Relaxed structures: amorphous SiO2/HfO2 with an oxide layer of 75% Ta and 25% W

Each slab has the added oxide between SiO2 below and HfO2 above. Learned potentials melted, quenched and relaxed it. DFT then relaxed only its middle, for up to 12 steps.

A slab (Hf24O117Si24Ta6W2), relaxed in r2SCAN:
173
Lattice="10.5 0 0 0 10.5 0 0 0 30" pbc="T T F"
O 3.506 0.895 5.161
O 6.03 0.002 5.288
O 0.724 1.404 5.311
O 8.492 1.073 5.389
O 3.828 8.836 5.6
Si 4.524 10.298 5.824
Si 2.151 1.126 6.044
Si 7.138 0.727 6.234
Si 9.848 1.529 6.168
O 7.426 4.479 6.217
O 1.508 7.546 6.162
O 4.62 3.964 6.273
O 1.972 4.996 6.37
O 9.909 5.659 6.451
O 9.697 3.078 6.575
Si 2.565 8.672 6.644
O 6.497 2.115 6.804
Si 0.924 6.165 6.835
O 1.912 10.171 6.766
O 2.488 2.455 6.94
Si 6.124 3.7 6.876
Si 3.104 3.962 6.941
Si 8.919 4.444 6.923
O 7.571 10.186 7.417
O 4.598 0.019 7.462
O 9.974 0.565 7.482
O 3.237 8.404 8.119
Si 8.942 10.105 8.3
O 6.092 4.233 8.419
O 3.309 4.565 8.406
O 0.801 6.593 8.405
O 8.658 4.427 8.542
O 9.435 8.549 8.534
Si 4.135 9.627 8.747
Si 7.324 4.236 9.42
Si 10.42 7.572 9.352
O 5.41 8.953 9.6
O 8.992 0.338 9.763
O 3.268 10.452 9.838
Si 2.765 4.517 9.936
O 1.336 3.693 9.97
O 7.435 2.81 10.129
O 0.905 8.589 10.133
O 6.128 0.631 10.521
O 7.222 5.457 10.456
O 9.516 6.807 10.46
O 2.374 5.976 10.567
O 3.866 3.885 10.957
Si 5.935 9.592 11.04
Si 9.488 0.789 11.232
Si 6.836 1.855 11.252
Si 0.358 3.625 11.275
O 9.406 4.347 11.285
Si 8.591 5.756 11.27
O 0.047 2.005 11.391
Si 3.331 0.01 11.477
Si 0.844 8.856 11.72
O 3.37 1.556 11.862
O 9.947 9.814 11.936
O 8.13 1.221 12.047
O 7.215 9.155 11.956
O 4.607 9.644 11.982
Si 1.877 6.029 12.126
O 2.017 9.844 12.14
O 5.822 2.626 12.226
Si 4.202 2.889 12.21
O 1.142 4.569 12.392
O 0.942 7.372 12.39
O 8.095 6.23 12.715
O 3.2 6.192 12.999
Ta 8.43 9.574 13.602
O 3.835 3.401 13.686
O 9.576 0.826 14.032
O 5.576 6.608 13.976
Si 7.189 6.575 14.017
O 7.603 8.079 14.438
O 10.018 8.802 14.361
O 3.75 0.889 14.513
Ta 3.778 6.955 14.637
O 3.58 8.747 14.6
O 7.447 0.139 14.855
O 9.993 6.162 14.916
O 7.443 5.418 15.154
O 1.89 6.711 15.177
O 9.365 3.267 15.269
W 8.698 1.459 15.517
Ta 3.627 2.716 15.503
Ta 0.559 7.954 15.811
O 2.501 4.103 15.956
O 1.479 9.652 16.037
Ta 3.404 10.293 15.963
W 9.471 4.944 16.057
O 5.185 3.618 16.244
O 2.077 1.524 16.323
O 4.252 6.208 16.431
O 7.352 2.08 16.58
O 9.667 0.692 16.752
O 4.432 1.338 16.807
Hf 6.15 5.334 16.847
O 4.728 9.213 16.805
O 9.631 7.689 17.015
O 0.367 4.878 17.174
O 8.307 5.335 17.381
Hf 2.411 5.505 17.415
O 1.778 7.524 17.412
Ta 0.992 0.624 17.736
O 6.518 7.067 17.949
Hf 5.831 2.125 17.99
O 2.665 0.049 18.44
O 6.305 0.183 18.465
O 6.327 4.183 18.484
Hf 5.548 8.769 18.523
O 3.41 4.25 18.618
O 0.292 9.587 18.564
Hf 8.578 7.339 18.713
O 0.413 1.986 18.879
Hf 1.599 8.222 19.327
O 1.698 6.099 19.414
O 3.801 8.503 19.397
O 7.6 8.823 19.547
O 4.501 1.794 19.637
O 7.24 2.179 19.725
O 8.533 5.669 19.863
O 10.231 7.441 20.023
Hf 7.292 0.23 20.322
Hf 3.511 3.375 20.345
Hf 7.268 4.078 20.266
Hf 3.552 0.037 20.39
Hf 0.111 5.471 20.493
O 9.205 0.499 20.73
O 2.225 1.625 20.835
Hf 0.182 1.839 20.872
O 5.475 9.857 20.923
O 9.338 3.646 20.954
O 1.639 4.071 21
O 5.387 4.079 21
O 1.97 9.381 21.004
O 0.24 0.28 22.613
O 3.735 0.278 22.617
O 7.239 0.279 22.618
O 0.242 5.529 22.609
O 3.727 5.53 22.609
O 7.231 5.529 22.605
O 0.241 3.003 22.811
O 3.738 3.002 22.809
O 7.243 3.004 22.807
O 0.235 8.254 22.804
O 3.734 8.254 22.81
O 7.236 8.253 22.801
Hf 1.989 4.12 23.097
Hf 5.489 4.119 23.091
Hf 8.992 4.118 23.094
Hf 1.985 9.371 23.098
Hf 5.486 9.371 23.101
Hf 8.987 9.371 23.097
Hf 0.241 1.532 24.201
Hf 3.74 1.533 24.2
Hf 7.241 1.536 24.2
Hf 0.235 6.785 24.194
Hf 3.732 6.781 24.194
Hf 7.234 6.783 24.19
O 1.987 0.24 24.572
O 5.489 0.241 24.574
O 8.994 0.24 24.57
O 1.991 2.683 24.628
O 5.492 2.683 24.62
O 8.99 2.683 24.627
O 1.985 5.491 24.571
O 5.482 5.49 24.56
O 8.985 5.492 24.561
O 1.981 7.933 24.624
O 5.487 7.93 24.622
O 8.982 7.933 24.621

A slab (Hf24O117Si24Ta6W2), relaxed in r2SCAN:
173
Lattice="10.5 0 0 0 10.5 0 0 0 30" pbc="T T F"
O 4.682 3.587 5.333
O 3.889 1.062 5.417
O 7.399 4.626 5.445
O 5.248 6.187 5.411
O 4.439 8.883 5.507
O 0.279 1.008 5.85
O 2.062 2.992 5.77
Si 5.783 4.693 5.828
O 9.86 3.636 6.021
Si 3.622 2.554 6.056
O 8.658 9.953 6.106
O 9.553 6.292 6.179
Si 5.192 7.603 6.205
Si 4.602 10.347 6.215
Si 0.587 2.57 6.342
Si 8.778 4.847 6.346
O 6.201 0.14 6.382
O 6.732 8.081 6.482
O 0.325 8.695 6.617
Si 10.162 10.208 6.647
Si 7.301 9.563 6.885
Si 10.303 7.266 7.271
O 5.727 4.439 7.421
O 4.367 7.405 7.576
O 3.867 2.398 7.676
O 4.069 10.345 7.76
O 8.222 4.952 7.892
O 1.017 6.368 7.887
O 0.714 2.523 7.957
O 10.142 0.188 8.201
O 9.318 7.638 8.515
O 7.586 9.566 8.487
Si 6.739 4.906 8.579
Si 4.22 1.172 8.702
Si 10.347 1.604 8.969
Si 4.479 6.776 9.049
O 5.805 1.475 9.089
O 8.672 1.928 9.23
O 3.261 5.756 9.207
O 5.954 6.13 9.209
Si 1.69 6.052 9.416
Si 8.402 8.59 9.488
O 6.879 3.775 9.72
Si 7.131 2.175 9.803
O 3.201 1.12 9.889
O 1.239 4.62 10.165
O 4.531 7.928 10.178
O 0.484 1.933 10.384
O 1.636 7.414 10.381
O 7.286 7.831 10.387
O 9.287 9.377 10.611
O 5.923 9.981 10.899
Si 5.868 8.378 10.992
Si 1.135 3.251 11.087
O 6.976 1.752 11.387
Si 3.044 1.002 11.483
O 2.323 10.015 11.594
Si 1.863 8.428 11.685
O 2.342 2.456 11.862
Si 6.005 0.624 12.051
Si 9.52 9.211 12.219
O 4.445 1.079 12.277
O 0.114 3.725 12.267
O 5.397 4.957 12.284
O 0.428 8.45 12.415
O 5.667 8.008 12.537
O 2.871 7.744 12.781
O 9.598 0.191 12.901
O 8.426 8.403 13.048
O 7.916 4.134 13.231
O 6.554 0.026 13.442
W 6.343 4.936 13.704
Ta 9.743 3.811 13.88
Hf 6.74 8.613 14.032
O 6.897 6.525 14.303
Si 9.604 0.657 14.439
O 9.049 2.162 14.541
O 9.651 5.604 14.506
O 4.293 5.991 14.624
Ta 3.146 7.486 14.618
O 0.656 0.663 14.925
O 1.533 6.606 15.038
O 0.775 3.608 15.066
O 5.724 3.913 15.113
O 4.85 8.662 15.196
O 2.311 9.158 15.28
O 8.811 10.177 15.496
Si 0.06 6.315 15.629
O 9.801 7.743 15.954
Ta 1.637 0.013 16.377
Hf 4.811 5.155 16.435
O 7.03 8.726 16.545
O 3.743 7.078 16.847
O 2.564 1.625 16.864
Ta 1.343 3.481 16.883
O 3.109 4.203 16.895
O 0.162 5.361 16.939
O 6.519 5.986 17.033
W 8.792 8.925 16.984
Ta 4.795 8.694 17.125
O 0.122 2.107 17.334
O 0.184 9.855 17.467
O 3.238 9.745 17.582
O 8.774 7.543 18.27
O 5.512 10.055 18.498
O 8.403 10.1 18.495
O 5.171 7.58 18.687
O 5.225 2.139 18.799
O 1.235 4.147 18.793
O 5.048 4.983 18.815
O 1.634 6.89 18.767
O 8.436 2.185 18.885
O 8.557 4.856 18.945
Hf 3.546 0.926 19.013
Hf 10.149 0.97 19.021
Hf 6.883 6.131 18.956
Hf 10.454 5.983 19.094
Hf 6.838 1.012 19.281
Hf 3.393 6.36 19.305
O 1.601 1.32 19.386
O 6.988 7.667 20.339
Hf 5.069 3.605 20.354
Ta 8.561 3.566 20.387
Hf 8.76 8.72 20.415
Hf 5.197 8.825 20.413
O 3.448 2.417 20.51
Hf 1.566 3.191 20.504
O 10.034 7.334 20.483
O 10.14 2.39 20.59
O 3.803 10.319 20.6
O 6.876 2.487 20.733
O 3.256 4.882 20.739
O 3.712 7.569 20.725
O 10.032 10.268 20.659
O 10.296 4.792 20.819
O 6.853 4.934 20.761
O 6.87 10.244 20.816
O 1.601 3.792 22.47
O 5.1 3.792 22.469
O 8.595 3.794 22.472
O 1.611 9.043 22.466
O 5.112 9.042 22.47
O 8.606 9.044 22.466
O 1.603 1.072 22.659
O 5.105 1.07 22.666
O 8.604 1.074 22.663
O 1.605 6.321 22.663
O 5.107 6.321 22.666
O 8.606 6.322 22.664
Hf 3.354 10.458 22.949
Hf 10.354 10.459 22.945
Hf 3.355 5.208 22.95
Hf 6.854 5.207 22.954
Hf 10.354 5.208 22.952
Hf 6.855 10.457 22.953
Hf 1.601 2.543 24.053
Hf 5.101 2.545 24.055
Hf 8.601 2.544 24.056
Hf 1.608 7.796 24.051
Hf 5.109 7.795 24.056
Hf 8.608 7.795 24.053
O 3.35 3.842 24.427
O 6.844 3.839 24.43
O 10.346 3.839 24.426
O 3.359 9.094 24.427
O 6.86 9.091 24.429
O 10.357 9.091 24.419
O 3.349 1.4 24.475
O 6.853 1.397 24.48
O 10.353 1.396 24.476
O 6.859 6.647 24.481
O 10.358 6.649 24.48
O 3.356 6.651 24.475

A slab (Hf24O117Si24Ta6W2), relaxed in r2SCAN:
173
Lattice="10.5 0 0 0 10.5 0 0 0 30" pbc="T T F"
O 6.951 3.549 5.199
O 6.337 0.711 5.268
O 8.089 6.135 5.524
O 4.456 2.57 5.569
O 9.718 8.455 5.581
Si 6.037 2.273 5.71
O 1.895 8.942 5.733
O 7.079 8.586 5.751
O 0.237 0.528 5.875
Si 8.378 7.651 6.116
O 2.039 2.406 6.206
Si 7.242 4.876 6.171
Si 0.393 9.435 6.174
O 4.548 9.423 6.24
Si 6.135 9.835 6.19
O 3.613 6.975 6.26
O 5.799 5.492 6.564
Si 3.227 8.515 6.588
O 9.952 2.892 6.697
Si 0.662 1.818 6.782
Si 3.451 2.865 6.825
O 3.433 4.455 7.107
Si 4.321 5.8 7.131
O 6.229 2.314 7.308
O 8.01 4.345 7.515
O 8.595 7.397 7.704
O 6.647 10.227 7.687
O 0.296 9.447 7.788
Si 8.977 3.139 7.979
O 3.767 2.085 8.242
O 2.76 8.645 8.162
Si 6.831 1.205 8.308
O 0.946 1.65 8.392
O 8.358 1.677 8.41
O 4.397 6.359 8.627
Si 1.286 8.733 8.849
O 0.512 7.299 9.026
Si 9.373 7.398 9.105
O 9.779 3.455 9.342
O 6.127 1.946 9.566
Si 0.362 2.303 9.736
Si 4.57 2.324 9.694
O 8.905 8.837 9.738
O 4.449 3.925 10.033
Si 4 5.514 10.008
O 8.975 6.163 10.062
O 1.445 9.586 10.247
O 1.62 3.129 10.271
O 2.42 5.543 10.394
O 6.639 10.302 10.524
O 10.352 1.113 10.727
Si 7.686 9.087 10.748
O 6.786 7.747 10.777
O 4.354 1.205 10.967
O 4.655 6.348 11.204
Si 1.645 4.403 11.251
Si 0.986 0.145 11.423
Si 5.398 0.062 11.6
Si 9.451 5.893 11.589
O 0.143 4.815 11.676
Si 5.491 7.59 11.75
O 4.736 9.051 11.765
O 1.952 1.291 12.048
O 10.073 7.269 12.215
O 8.325 9.405 12.184
O 2.437 3.862 12.549
O 8.146 5.508 12.469
O 0.599 9.772 12.765
O 6.037 0.396 13.077
O 6.041 7.114 13.195
Ta 9.501 8.612 13.418
W 2.796 2.238 13.515
Si 7.337 6.252 13.691
O 4.479 2.77 13.873
O 3.144 0.477 14.022
O 2.729 7.8 14.112
O 8.345 7.379 14.284
O 8.596 10.201 14.512
Hf 1.935 9.562 14.645
O 6.922 5.151 14.759
Ta 6.745 0.405 14.898
O 1.819 2.641 14.906
O 4.048 5.238 14.993
O 0.023 8.728 15.09
O 6.825 2.173 15.172
Hf 5.562 3.853 15.251
Ta 3.276 6.767 15.587
O 0.725 0.448 15.738
O 1.331 6.147 15.791
O 5.241 10.307 15.82
O 4.894 7.752 16.09
W 9.557 10.07 16.315
O 2.86 9.223 16.37
O 10.149 3.684 16.579
Si 4.464 9.189 16.732
O 7.697 10.316 16.704
Hf 0.984 2.111 16.953
O 5.149 3.728 17.118
Ta 0.372 5.293 17.11
O 9.601 1.133 17.372
O 3.058 1.526 17.435
O 1.911 3.951 17.48
O 9.255 6.312 17.55
O 3.136 6.715 17.59
O 9.809 8.984 17.636
Hf 3.628 3.348 18.239
O 4.578 9.453 18.326
O 6.404 1.344 18.808
O 6.511 5.938 18.785
Hf 8.137 0.449 18.916
O 1.169 1.439 18.899
O 1.039 5.811 18.915
Ta 8.167 6.801 19.061
O 7.382 8.695 19.064
Hf 2.992 0.271 19.218
O 2.049 8.735 19.249
Ta 2.793 6.852 19.381
O 3.757 5.016 19.63
O 8.887 2.104 19.796
O 3.8 2.167 19.853
O 8.746 5.154 19.97
O 9.662 10.265 20.204
O 4.362 7.354 20.349
O 9.631 7.419 20.284
Hf 5.787 8.899 20.368
Hf 5.597 5.46 20.487
Hf 0.106 1.72 20.559
Hf 5.629 1.689 20.564
Hf 0.473 8.882 20.582
O 4.402 10.403 20.639
Hf 0.037 5.402 20.653
O 0.934 3.602 20.932
O 1.622 0.134 21.044
O 6.933 0.061 21.026
O 6.284 3.618 20.956
O 1.584 6.947 21.068
O 6.825 7.087 21.061
O 0.331 1.836 22.693
O 5.58 1.837 22.7
O 0.331 5.337 22.694
O 5.58 5.336 22.7
O 0.332 8.836 22.695
O 5.581 8.835 22.7
O 2.858 1.831 22.895
O 8.106 1.831 22.895
O 2.858 5.332 22.893
O 8.107 5.332 22.895
O 2.86 8.832 22.892
O 8.109 8.831 22.895
Hf 1.747 0.081 23.179
Hf 6.996 0.08 23.184
Hf 1.746 3.581 23.178
Hf 6.995 3.582 23.184
Hf 1.746 7.081 23.177
Hf 6.995 7.081 23.184
Hf 4.331 1.83 24.285
Hf 9.584 1.831 24.279
Hf 4.33 5.331 24.284
Hf 9.583 5.331 24.28
Hf 4.331 8.83 24.283
Hf 9.584 8.829 24.282
O 0.378 0.085 24.651
O 3.186 0.081 24.706
O 5.627 0.083 24.656
O 8.438 0.081 24.707
O 0.378 3.583 24.65
O 3.186 3.582 24.706
O 5.627 3.583 24.658
O 8.438 3.582 24.706
O 0.379 7.084 24.652
O 3.185 7.081 24.705
O 5.627 7.084 24.658
O 8.438 7.08 24.708

A slab (Hf24O117Si24Ta6W2), relaxed in r2SCAN:
173
Lattice="10.5 0 0 0 10.5 0 0 0 30" pbc="T T F"
O 7.549 8.555 5.185
O 10.416 8.448 5.321
O 9.002 6.321 5.366
O 5.518 10.246 5.529
O 6.22 2.295 5.716
Si 8.935 7.883 5.726
O 3.552 1.296 5.826
O 8.865 1.651 5.909
O 2.268 9.375 5.938
O 2.024 6.709 5.978
O 0.997 1.225 6.054
O 0.493 4.634 6.124
Si 5.123 1.172 6.206
O 8.237 4.099 6.176
Si 1.264 8.144 6.225
Si 6.49 9.203 6.263
Si 7.66 2.62 6.428
Si 9.44 5.14 6.394
Si 2.34 0.419 6.46
Si 1.809 5.321 6.845
Si 10.136 1.412 6.879
O 3.163 4.462 7.147
O 5.609 8.139 7.119
O 8.773 8.165 7.334
O 7.305 10.165 7.312
O 9.89 0.076 7.758
O 5.156 1.197 7.844
O 0.75 8.021 7.774
O 10.246 2.674 7.908
O 9.471 5.821 7.872
O 7.465 2.416 8.032
Si 8.641 9.618 8.036
O 2.434 0.303 8.07
O 1.423 5.681 8.398
O 5.323 3.706 8.544
Si 4.047 4.688 8.539
O 4.529 6.225 8.55
Si 0.167 6.698 8.57
Si 5.025 7.752 8.595
Si 6.013 2.256 8.741
O 3.753 8.69 9.011
Si 2.943 10.043 9.42
Si 9.79 2.486 9.472
O 8.337 9.433 9.584
O 6.175 7.917 9.706
O 3.35 4.428 9.98
O 10.277 7.14 10.022
O 10.246 1.103 10.059
O 6.366 1.602 10.121
O 1.601 9.749 10.276
O 3.813 0.51 10.395
O 9.117 3.519 10.39
Si 7.288 8.665 10.585
Si 0.425 0.007 11.099
O 8.143 7.59 11.445
Si 9.765 7.729 11.436
Si 2.892 4.191 11.508
O 6.643 9.822 11.495
Si 6.606 0.934 11.579
O 1.345 4.695 11.577
O 9.995 9.309 11.605
O 6.73 4.316 11.689
O 3.038 2.606 11.799
Si 3.799 1.179 11.893
O 7.956 1.581 12.144
Ta 8.112 3.515 12.337
O 0.777 0.88 12.366
O 5.312 1.378 12.418
O 0.137 6.943 12.525
O 3.621 4.987 12.753
Si 0.462 5.375 12.772
O 9.581 4.617 12.887
O 3.133 0.215 12.993
Ta 1.631 0.618 14.12
O 1.368 5.257 14.13
O 7.616 3.402 14.24
Si 3.034 5.116 14.271
O 0.949 2.315 14.514
O 0.556 9.681 14.612
O 3.013 3.712 15.117
O 3.553 6.3 15.21
O 8.425 9.698 15.152
O 9.643 7.091 15.3
O 2.855 0.511 15.648
W 9.975 8.664 15.856
Ta 8.145 3.407 16.008
W 1.278 3.58 15.965
O 9.96 4.005 15.963
O 5.603 0.589 16.58
O 8.056 1.643 16.552
O 3.69 8.521 16.726
Ta 7.451 10.173 16.711
O 7.138 4.62 16.908
O 1.784 5.062 16.982
O 0.927 8.454 16.986
O 1.298 2.273 17.1
O 6.376 8.712 17.115
Ta 3.908 10.314 17.053
Ta 3.467 6.565 17.172
O 9 9.017 17.403
O 4.637 5.274 17.571
O 2.602 0.233 18.462
O 2.232 6.741 18.744
O 7.539 10.478 18.748
O 4.59 7.372 18.776
O 7.538 3.105 18.903
Hf 6.355 4.821 18.862
O 5.042 3.132 19.018
O 10.274 3.365 18.978
O 7.207 6.727 18.982
O 10.19 6.745 19.021
O 4.974 10.327 18.95
O 2.274 3.42 19.088
Hf 0.818 8.479 19.061
Hf 6.264 8.509 19.143
O 0.013 10.39 19.062
Hf 1.108 1.688 19.231
Hf 1.01 5.046 19.328
Hf 6.306 1.556 19.397
Hf 8.731 6.761 20.446
O 2.403 8.689 20.366
Hf 8.971 10.316 20.448
Hf 8.886 3.284 20.468
Hf 3.675 3.417 20.478
Hf 3.613 6.896 20.476
Hf 3.604 10.349 20.479
O 7.716 4.959 20.567
O 7.754 8.632 20.566
O 2.482 1.533 20.714
O 4.975 5.182 20.695
O 7.743 1.485 20.812
O 2.431 5.21 20.775
O 10.284 1.612 20.901
O 10.227 5.049 20.942
O 4.981 8.588 20.943
O 10.224 8.565 20.873
O 5.009 1.524 20.968
O 3.851 3.338 22.585
O 9.103 3.341 22.575
O 3.852 6.835 22.584
O 9.104 6.834 22.575
O 3.856 10.335 22.583
O 9.107 10.333 22.575
O 1.131 3.329 22.777
O 6.378 3.334 22.78
O 1.131 6.829 22.779
O 6.38 6.832 22.78
O 1.133 10.33 22.774
O 6.381 10.332 22.776
Hf 0.021 1.579 23.059
Hf 5.268 1.582 23.069
Hf 0.017 5.08 23.062
Hf 5.266 5.084 23.07
Hf 0.02 8.579 23.059
Hf 5.269 8.583 23.068
Hf 2.602 3.329 24.169
Hf 7.856 3.333 24.162
Hf 2.603 6.829 24.169
Hf 7.857 6.831 24.163
Hf 2.603 10.329 24.166
Hf 7.857 10.331 24.16
O 3.899 1.583 24.54
O 9.151 1.585 24.529
O 3.896 5.084 24.543
O 9.149 5.085 24.536
O 3.898 8.582 24.54
O 9.151 8.581 24.531
O 1.456 1.577 24.59
O 6.711 1.582 24.59
O 1.456 5.077 24.592
O 6.709 5.082 24.593
O 1.456 8.581 24.59
O 6.71 8.584 24.591

A slab (Hf24O117Si24Ta6W2), relaxed in r2SCAN:
173
Lattice="10.5 0 0 0 10.5 0 0 0 30" pbc="T T F"
O 5.884 4.93 5.282
O 6.747 2.186 5.369
O 7.482 9.965 5.435
O 4.007 6.961 5.567
O 6.456 7.503 5.58
O 4.28 2.982 5.731
O 2.08 8.963 5.775
O 2.395 1.121 5.851
Si 5.82 3.424 5.938
O 1.711 3.65 5.935
O 1.597 6.34 5.904
Si 5.43 6.338 6.01
Si 7.099 0.85 6.235
Si 7.484 8.54 6.247
Si 2.645 7.499 6.256
O 8.898 7.745 6.293
Si 2.865 2.581 6.372
O 9.919 5.189 6.354
Si 1.023 4.974 6.546
Si 1.762 10.338 6.605
O 0.201 0.15 6.935
O 5.765 0.5 7.135
Si 9.241 6.435 7.183
O 8.332 1.097 7.255
O 6.34 3.605 7.479
O 5.428 6.012 7.625
O 7.07 8.876 7.795
O 7.943 5.783 7.875
O 2.886 7.628 7.861
O 3.097 2.569 7.971
O 2.472 10.2 8.049
Si 9.657 0.679 8.065
O 1.308 4.886 8.148
Si 6.574 5.019 8.262
O 10.321 6.966 8.305
Si 6.027 9.979 8.385
Si 3.154 8.936 8.783
O 10.076 2.051 8.86
O 4.735 9.194 8.913
Si 0.526 3.442 9.144
O 9.081 10.48 9.482
O 6.548 0.412 9.568
Si 3.224 2.35 9.559
Si 0.129 6.109 9.711
O 10.076 4.545 9.822
O 6.363 4.912 9.848
O 4.662 2.962 9.876
O 1.807 3.015 10.048
O 3.38 0.908 10.268
O 2.5 8.954 10.261
Si 7.845 0.473 10.525
O 1.572 6.214 10.519
O 9.501 6.846 10.594
Si 5.268 4.141 10.768
O 3.936 4.991 11.076
O 7.893 1.97 11.214
Si 2.624 10.314 11.159
O 1.224 0.461 11.57
Si 2.731 5.886 11.617
O 7.468 9.915 11.695
O 9.995 9.088 11.859
O 3.603 7.228 12.044
Si 9.456 7.575 11.992
O 5.986 3.593 12.086
O 3.405 9.92 12.545
Si 7.316 2.778 12.553
O 7.954 7.504 12.564
Si 0.155 10.353 12.614
O 2.112 5.318 13.017
O 10.46 6.81 13.005
Si 7.296 8.931 12.975
O 9.656 0.971 13.118
O 5.746 8.609 13.293
O 8.27 3.849 13.351
Ta 3.888 8.361 13.458
O 6.969 1.702 13.726
O 0.959 9.73 13.89
O 8.067 9.475 14.269
Ta 0.994 6.152 14.367
O 2.396 7.594 14.36
Hf 8.452 0.878 14.713
O 10.345 4.722 14.796
Ta 8.461 4.355 15.249
O 6.567 4.921 15.208
O 0.072 7.653 15.475
O 4.539 7.716 15.518
Ta 0.745 9.429 15.735
O 4.739 10.306 15.705
O 10.384 0.613 15.751
O 9.071 2.627 15.785
O 1.931 2.942 16.233
O 8.661 6.036 16.193
O 2.451 9.516 16.429
O 1.4 5.879 16.481
O 7.52 0.352 16.562
O 5.453 2.698 16.56
O 3.936 4.825 16.578
W 4.225 8.822 16.829
Ta 5.646 0.954 16.948
Ta 5.92 4.749 16.963
Hf 0.191 2.094 17.105
W 2.281 4.432 17.175
O 7.715 3.963 17.276
Hf 9.706 7.116 17.34
O 9.914 9.177 17.263
O 5.946 6.372 17.832
O 5.803 9 17.775
O 0.48 3.926 18.04
O 4.285 0.586 18.225
O 1.273 0.895 18.208
O 3.313 7.858 18.15
Hf 8.207 10.044 18.429
O 8.146 7.931 18.502
O 6.688 0.999 18.734
O 9.284 1.477 18.678
O 5.813 3.99 18.922
O 2.783 4.386 18.965
Hf 7.778 2.993 19.126
O 10.207 6.556 19.253
Hf 5.997 7.611 19.527
O 9.633 9.646 19.942
Hf 0.582 0.623 19.991
O 9.136 4.053 19.972
Hf 0.551 4.438 20.037
Hf 5.155 0.702 20.109
Hf 2.952 7.817 20.146
O 4.465 6.373 20.22
O 4.516 9.136 20.217
Hf 4.471 4.204 20.301
Hf 9.004 7.733 20.4
O 7.15 9.291 20.366
O 4.061 2.297 20.462
O 1.175 2.55 20.563
O 7.341 6.465 20.558
O 1.771 9.517 20.56
O 6.783 2.393 20.714
O 1.776 6.095 20.665
O 0.321 0.797 22.223
O 5.573 0.795 22.226
O 0.318 4.285 22.234
O 5.569 4.284 22.227
O 0.32 7.783 22.223
O 5.571 7.785 22.221
O 2.846 0.788 22.414
O 8.096 0.791 22.422
O 2.842 4.284 22.428
O 8.094 4.288 22.431
O 2.842 7.781 22.412
O 8.093 7.789 22.419
Hf 1.726 2.535 22.713
Hf 6.978 2.538 22.715
Hf 1.726 6.032 22.713
Hf 6.978 6.037 22.71
Hf 1.73 9.535 22.701
Hf 6.981 9.539 22.709
Hf 4.312 0.784 23.805
Hf 9.565 0.788 23.808
Hf 4.313 4.282 23.81
Hf 9.562 4.287 23.817
Hf 4.311 7.782 23.8
Hf 9.562 7.788 23.806
O 0.354 2.534 24.187
O 3.162 2.53 24.239
O 5.602 2.536 24.185
O 8.414 2.537 24.244
O 0.352 6.039 24.184
O 3.163 6.037 24.236
O 5.602 6.036 24.177
O 8.412 6.043 24.238
O 0.354 9.539 24.168
O 3.163 9.532 24.226
O 5.601 9.536 24.172
O 8.415 9.538 24.237
